Relaxed structures: I-42d CuAlSe2(110) on Ia-3 Gd2O3(110)

4 cells of CuAlSe2(110) on 2 of Gd2O3(110), with [001] along [001]; the film is strained by −2.7% and −3.9% in the plane and +2.8% along its normal. The learned potential PET-MAD placed the film on the substrate, for up to three pairs of terminations. DFT then relaxed up to 6 Å on each side of the interface, with the rest of the substrate held and the rest of the film rigid, and the same atoms of each slab alone.

The interface (Al48Cu48Gd80O120Se96), relaxed in r2SCAN+rVV10:
392
Lattice="6.1873 8.7502 0 -12.3746 8.7502 0 0 0 56" pbc="T T F"
O -7.148 9.618 7.113
O 2.133 9.618 7.113
O -5.309 5.198 7.231
Gd 1.771 5.185 7.185
O -3.78 8.121 7.152
O 5.501 8.121 7.152
O -8.402 13.948 7.231
Gd -1.323 13.935 7.185
O -0.416 5.6 7.343
O -3.51 14.35 7.343
Gd -1.784 7.336 7.384
Gd -7.927 11.725 7.38
Gd 1.354 11.725 7.38
Gd -4.878 16.086 7.384
O 2.098 3.131 7.457
O -2.712 3.303 7.519
Gd -4.987 9.948 7.535
Gd 4.294 9.948 7.535
O -0.996 11.882 7.457
O -5.806 12.053 7.519
Gd -4.83 6.703 8.732
Gd 4.451 6.703 8.732
O -10.045 8.646 8.712
O -0.764 8.646 8.712
O -7.197 6.516 8.854
O 2.084 6.516 8.854
O -0.491 2.303 9.005
Gd -1.507 4.33 8.969
Gd -7.763 8.736 9.033
Gd 1.518 8.736 9.033
O -3.585 11.053 9.005
Gd -4.601 13.081 8.969
O -2.595 6.398 9.14
O -5.688 15.149 9.14
Gd -10.669 10.774 9.313
Gd -1.388 10.774 9.313
O -5.512 8.861 9.378
O 3.769 8.861 9.378
O -8.318 10.929 9.38
O 0.962 10.929 9.38
Gd -1.333 7.495 10.735
Gd -4.427 16.245 10.735
O -2.601 3.291 10.776
O -5.173 5.671 10.754
O -5.694 12.041 10.776
O -8.266 14.421 10.754
Gd -1.362 1.392 10.942
O -0.475 5.331 10.865
Gd -4.455 10.142 10.942
O -3.569 14.081 10.865
O 2.074 3.515 11.013
Gd -7.538 5.739 10.951
Gd 1.743 5.739 10.951
O -1.02 12.266 11.013
O -8.447 7.917 11.098
O 0.834 7.917 11.098
O -11.51 9.545 11.114
O -2.229 9.545 11.114
Gd -4.825 3.442 11.172
Gd -7.919 12.193 11.172
Gd -1.741 4.512 12.544
O -5.331 8.743 12.462
O 3.95 8.743 12.462
Gd -4.835 13.262 12.544
O -2.355 6.801 12.556
O -5.448 15.552 12.556
O -8.542 10.623 12.687
O 0.739 10.623 12.687
Gd 1.547 2.188 12.781
Gd -4.641 6.563 12.781
Gd 4.641 6.563 12.781
Gd -1.547 10.938 12.781
O -0.739 2.502 12.876
O -3.833 11.252 12.876
O -6.926 6.324 13.006
O 2.355 6.324 13.006
Gd -7.54 8.613 13.019
Gd 1.741 8.613 13.019
O -3.95 4.383 13.101
O -7.043 13.133 13.101
Gd -1.353 0.957 14.438
Gd -4.447 9.707 14.438
O 2.238 3.554 14.51
O -0.856 5.189 14.523
O -0.856 12.304 14.51
O -3.95 13.939 14.523
O -11.365 9.626 14.604
O -2.084 9.626 14.604
Gd -1.741 7.382 14.676
O -8.792 7.807 14.748
O 0.489 7.807 14.748
Gd -7.928 11.757 14.676
Gd 1.353 11.757 14.676
Gd -4.835 16.132 14.676
O -4.104 7.485 14.829
O 5.177 7.485 14.829
O -6.676 9.857 14.842
O 2.605 9.857 14.842
Gd -7.928 5.606 14.914
Gd 1.353 5.606 14.914
O -1.01 2.14 16.345
Gd 1.353 2.325 16.333
O -3.833 4.3 16.251
O -4.104 10.891 16.345
Gd -1.741 11.075 16.333
O -6.926 13.05 16.251
O -6.676 6.7 16.476
O 2.605 6.7 16.476
Gd -1.547 4.375 16.57
Gd -7.734 8.75 16.57
Gd 1.547 8.75 16.57
Gd -4.641 13.125 16.57
O -8.792 10.8 16.665
O 0.489 10.8 16.665
Gd -4.447 6.426 16.808
O -2.084 6.61 16.795
Gd -7.54 15.176 16.808
O -5.177 15.36 16.795
O 0.739 4.45 16.89
O -2.355 13.201 16.89
Gd -4.447 3.144 18.227
Gd -7.54 11.894 18.227
O -8.792 7.643 18.299
O 0.489 7.643 18.299
O -11.364 10.015 18.312
O -2.083 10.015 18.312
O -6.676 9.694 18.393
O 2.605 9.693 18.393
Gd -1.353 1.368 18.465
Gd -7.54 5.743 18.465
Gd 1.741 5.743 18.465
O -4.104 7.875 18.537
O 5.177 7.875 18.537
Gd -4.447 10.118 18.465
O -2.238 3.562 18.618
O -5.331 5.196 18.631
O -5.331 12.312 18.618
O -8.425 13.946 18.631
Gd -11.022 7.794 18.702
Gd -1.741 7.794 18.702
O 0.834 4.353 20.035
O -2.262 13.092 20.015
Gd -7.932 8.888 20.136
Gd 1.359 8.886 20.123
O 0.738 11.157 20.13
O -8.533 11.19 20.168
O -2.35 6.256 20.282
O -5.454 14.999 20.288
Gd -7.73 15.316 20.348
Gd -4.636 6.574 20.355
O -6.91 6.889 20.411
O 2.368 6.873 20.402
Gd -10.829 10.913 20.381
Gd -1.557 10.918 20.378
O -0.766 1.945 20.61
Gd -1.349 4.249 20.585
O -10.153 8.74 20.639
O -3.86 10.672 20.595
Gd -4.45 12.971 20.595
O -0.869 8.723 20.66
Gd -7.516 5.327 21.965
Gd 1.775 5.347 21.987
O -5.145 5.254 22.147
O 2.273 9.597 22.108
O -8.232 13.977 22.145
O -3.944 7.885 22.182
O 5.296 7.936 22.164
O -7.068 9.615 22.152
Gd -1.736 7.436 22.272
Gd -7.94 11.748 22.288
Gd 1.367 11.769 22.26
Gd -4.836 16.127 22.303
O 2.143 3.11 22.431
O -2.575 3.504 22.41
O -0.501 5.524 22.449
O -0.921 11.875 22.375
O -5.697 12.2 22.408
O -3.572 14.238 22.397
Gd -1.717 1.267 22.54
Gd -4.784 9.993 22.596
O 2.226 6.769 23.531
O -9.968 8.889 23.527
O -7.16 6.671 23.626
O -0.756 8.89 23.584
O -3.373 11.262 23.744
O -0.382 2.495 23.84
Gd -4.946 6.707 23.896
Gd 4.416 6.714 23.857
Gd -4.559 13.11 24.042
Gd -1.45 4.377 24.063
Gd -7.755 8.67 24.087
Gd 1.464 8.729 24.068
O -5.756 15.002 24.198
Gd -10.671 10.727 24.311
Gd -1.282 10.833 24.304
O 1.01 10.961 24.331
O -5.516 8.785 24.41
O -2.707 6.331 24.618
O 3.786 8.848 24.633
O -8.377 10.994 24.619
Se -5.807 4.749 26.047
Cu -5.327 15.616 25.994
Se 0.207 6.936 26.078
Al -2.124 7.041 26.114
Se 3.487 5.029 26.24
Al 4.369 9.407 26.174
Al -7.87 11.611 26.166
Cu -5.285 9.231 26.285
Cu 1.125 11.196 26.27
Se -2.67 2.872 26.373
Se -9.016 7.066 26.427
Se -11.912 9.181 26.423
Se -2.822 9.297 26.391
Se -5.594 11.623 26.351
Cu 1.247 5.102 26.93
Al -1.467 14.091 27.264
Cu -5.319 5.835 28.143
Cu 1.01 7.857 28.126
Se 3.379 8.278 28.146
Se -2.897 6.063 28.23
Se -8.888 10.585 28.162
Al 4.181 6.071 28.3
Se -5.932 8.172 28.291
Al -8.322 8.324 28.341
Se 0.384 10.238 28.288
Se -5.835 14.799 28.285
Al -2.054 3.87 28.41
Cu -11.231 10.209 28.413
Al -1.978 10.255 28.367
Se -2.782 12.5 28.379
Se 0.314 3.704 28.486
Cu -5.187 12.553 28.474
Cu 4.09 9.172 30.244
Se -5.836 4.892 30.338
Se 3.461 4.972 30.306
Cu -2.062 6.982 30.272
Se 0.319 7.112 30.333
Se -8.954 7.158 30.335
Al -5.116 9.206 30.317
Cu -8.265 11.439 30.319
Al 1.076 11.377 30.304
Cu -2.031 13.645 30.329
Al -5.133 15.798 30.324
Se 0.287 0.522 30.399
Se -2.76 2.713 30.362
Al 1.107 4.894 30.38
Se -2.757 9.257 30.375
Se -5.887 11.438 30.402
Al 1.076 1.587 32.364
Cu -2.035 3.756 32.371
Se 0.334 3.826 32.351
Cu 4.152 5.944 32.371
Al -5.111 5.962 32.364
Se -2.753 6.016 32.375
Cu -8.223 8.131 32.371
Al 1.076 8.15 32.364
Se -5.854 8.201 32.351
Se 3.434 8.203 32.375
Cu -2.035 10.319 32.371
Se -8.94 10.391 32.375
Se 0.334 10.388 32.351
Al -5.111 12.525 32.364
Se -2.753 12.578 32.375
Se -5.853 14.763 32.351
Se 0.34 0.548 34.381
Se -2.759 2.732 34.405
Se -5.847 4.923 34.381
Cu 1.059 4.851 34.387
Se 3.428 4.919 34.405
Se -8.947 7.107 34.405
Al -2.018 7.055 34.391
Se 0.34 7.111 34.381
Cu -5.128 9.226 34.387
Al 4.17 9.243 34.391
Se -2.759 9.294 34.405
Al -8.205 11.43 34.391
Cu 1.059 11.414 34.387
Se -5.847 11.486 34.381
Al -2.017 13.618 34.391
Cu -5.128 15.789 34.387
Cu 1.058 1.568 36.424
Al -2.018 3.775 36.417
Se 0.341 3.828 36.428
Cu -5.129 5.944 36.424
Se -2.76 6.013 36.404
Al 4.17 5.962 36.417
Al -8.205 8.15 36.417
Cu 1.058 8.131 36.424
Se -5.847 8.203 36.428
Se 3.428 8.201 36.404
Al -2.018 10.337 36.417
Se -8.947 10.388 36.404
Se 0.341 10.391 36.428
Cu -5.129 12.506 36.424
Se -2.76 12.576 36.404
Se -5.847 14.766 36.428
Se -2.753 2.736 38.434
Al 1.076 4.868 38.444
Se 3.434 4.923 38.434
Cu -2.034 7.039 38.439
Se -8.941 7.111 38.434
Al -5.111 9.243 38.444
Cu 4.153 9.226 38.439
Se -2.753 9.298 38.434
Cu -8.222 11.414 38.439
Al 1.076 11.43 38.444
Cu -2.034 13.601 38.439
Al -5.111 15.805 38.444
Se 0.334 0.544 38.458
Se -5.853 4.919 38.458
Se 0.334 7.107 38.458
Se -5.853 11.482 38.458
Al 1.076 1.587 40.469
Cu -2.035 3.756 40.477
Se 0.334 3.826 40.457
Cu 4.152 5.944 40.477
Al -5.111 5.962 40.469
Se -2.753 6.016 40.481
Cu -8.223 8.131 40.477
Al 1.076 8.15 40.469
Se -5.854 8.201 40.457
Se 3.434 8.203 40.481
Cu -2.035 10.319 40.477
Se -8.94 10.391 40.481
Se 0.334 10.388 40.457
Al -5.111 12.525 40.469
Se -2.753 12.578 40.481
Se -5.853 14.763 40.457
Se 0.34 0.548 42.486
Se -2.759 2.732 42.511
Se -5.847 4.923 42.486
Cu 1.059 4.851 42.492
Se 3.428 4.919 42.511
Se -8.947 7.107 42.511
Al -2.018 7.055 42.496
Se 0.34 7.111 42.486
Cu -5.128 9.226 42.492
Al 4.17 9.243 42.496
Se -2.759 9.294 42.511
Al -8.205 11.43 42.496
Cu 1.059 11.414 42.492
Se -5.847 11.486 42.486
Al -2.017 13.618 42.496
Cu -5.128 15.789 42.492
Cu 1.054 1.578 44.529
Al -1.999 3.761 44.51
Se 0.353 3.851 44.525
Al 4.188 5.948 44.51
Cu -5.134 5.953 44.529
Se -2.75 6.007 44.536
Al -8.187 8.136 44.51
Cu 1.054 8.14 44.529
Se -5.834 8.226 44.525
Se 3.437 8.194 44.536
Al -1.999 10.323 44.51
Se -8.937 10.382 44.536
Se 0.353 10.414 44.525
Cu -5.134 12.515 44.529
Se -2.75 12.569 44.536
Se -5.834 14.789 44.525
Se 0.229 0.587 46.534
Se -2.752 2.636 46.456
Se -5.959 4.962 46.534
Se -8.939 7.011 46.456
Se 0.229 7.149 46.534
Se -2.752 9.199 46.456
Se -5.959 11.524 46.534
Se -8.939 13.574 46.456
Al 1.064 4.942 46.552
Al -5.123 9.317 46.552
Al 1.064 11.505 46.552
Al -5.123 15.88 46.552
Cu -2.241 6.804 46.816
Cu 3.946 8.992 46.816
Cu -8.429 11.179 46.816
Cu -2.242 13.367 46.816
Cu -1.828 4.209 47.889
Cu 4.359 6.397 47.889
Cu -8.015 8.584 47.889
Cu -1.828 10.772 47.889
Al -4.651 6.324 47.956
Al 1.537 8.512 47.956
Al -10.838 10.699 47.956
Al -4.651 12.887 47.956
Se 0.436 3.922 48.584
Se -5.751 8.297 48.584
Se 0.436 10.485 48.584
Se -5.751 14.86 48.584
Se -2.672 6.025 49.027
Se 3.515 8.213 49.027
Se -8.86 10.4 49.027
Se -2.672 12.588 49.027
